Relaxed structures: Zn0.25Cd0.75Se/MgSe on InP(001)

Each layer is strained to the substrate's lattice, and an alloy is one quasirandom cell.

A superlattice of the two layers (Cd17Mg24Se48Zn7), relaxed in r2SCAN:
96
Lattice="8.3226 0 0 0 8.3226 0 0 0 36.4634" pbc="T T T"
Cd 0.061 4.168 0.745
Zn 0.064 0.006 0.778
Cd 4.088 4.163 0.754
Cd 4.106 8.319 0.767
Se 6.353 8.311 2.154
Se 6.236 4.179 2.253
Se 1.98 8.321 2.363
Se 2.073 4.167 2.464
Zn 2.054 2.06 3.781
Cd 6.248 2.055 3.78
Zn 2.055 6.265 3.794
Cd 6.251 6.275 3.828
Se 4.042 2.068 5.23
Se 0.104 2.08 5.258
Se 0.121 6.243 5.303
Se 4.029 6.25 5.273
Cd 0.061 0.02 6.894
Cd 4.096 0.017 6.888
Cd 0.053 4.141 6.9
Cd 4.088 4.138 6.89
Se 6.241 0 8.42
Se 6.239 4.163 8.445
Se 2.078 0.107 8.583
Se 2.063 4.038 8.609
Zn 2.058 2.053 10.072
Cd 6.274 2.066 10.068
Cd 2.062 6.246 10.055
Cd 6.284 6.258 10.065
Se 4.046 2.078 11.503
Se 0.126 1.969 11.61
Se 4.162 6.237 11.619
Se 0.025 6.354 11.724
Zn 0.081 0.029 13.166
Cd 4.09 0.032 13.175
Cd 0.074 4.129 13.151
Cd 4.068 4.122 13.171
Se 6.358 0.035 14.53
Se 6.237 4.143 14.643
Se 1.974 0.011 14.783
Se 2.066 4.154 14.894
Zn 2.051 2.056 16.223
Cd 6.257 2.052 16.219
Zn 2.052 6.269 16.203
Cd 6.257 6.284 16.161
Se 4.057 6.267 17.646
Se 0.103 2.074 17.725
Se 4.048 2.059 17.673
Se 0.094 6.253 17.696
Mg 4.12 4.17 19.137
Mg 0.034 4.17 19.183
Mg 0.034 8.317 19.201
Mg 4.12 8.317 19.179
Se 6.226 4.164 20.621
Se 6.232 8.321 20.643
Se 2.09 4.166 20.705
Se 2.084 8.32 20.727
Mg 6.236 2.086 22.149
Mg 2.082 2.087 22.2
Mg 2.082 6.238 22.207
Mg 6.236 6.238 22.153
Se 4.174 2.082 23.678
Se 8.306 2.082 23.672
Se 4.175 6.241 23.682
Se 8.305 6.24 23.676
Mg 4.166 0.001 25.18
Mg 8.317 0.001 25.179
Mg 4.166 4.16 25.18
Mg 8.317 4.16 25.179
Se 2.082 0 26.677
Se 6.241 0 26.684
Se 2.081 4.161 26.672
Se 6.241 4.161 26.68
Mg 2.087 2.084 28.181
Mg 6.239 2.084 28.181
Mg 2.087 6.239 28.18
Mg 6.239 6.239 28.18
Se -0.001 2.086 29.669
Se 4.166 2.093 29.689
Se -0.001 6.236 29.668
Se 4.166 6.23 29.689
Mg 4.174 0 31.173
Mg 8.317 0 31.157
Mg 4.175 4.161 31.218
Mg 8.318 4.161 31.176
Se 2.077 0.001 32.636
Se 6.254 0 32.674
Se 2.062 4.161 32.685
Se 6.27 4.162 32.722
Mg 2.059 2.059 34.155
Mg 6.281 2.059 34.207
Mg 2.057 6.266 34.155
Mg 6.282 6.265 34.209
Se 4.144 2.078 35.607
Se 4.143 6.244 35.602
Se 0.037 1.964 35.729
Se 0.038 6.367 35.726
